Relaxed structures: RbSr2AsI2

In RbSr2AsI2, every Rb atom was replaced by K or Cs. Each began in the structure of RbSr2AsI2, and the atoms and the lattice relaxed within its symmetry.

KSr2AsI2 (P-6m2), held on the lattice of RbSr2AsI2, relaxed in PBEsol (VASP):
{"group": "P-6m2", "cell": {"a": 4.518, "c": 12.951}, "sites": [["As", "1a", 0, 0, 0], ["I", "2i", "2/3", "1/3", 0.3185], ["K", "1d", "1/3", "2/3", 0.5], ["Sr", "2h", "1/3", "2/3", 0.1319]]}
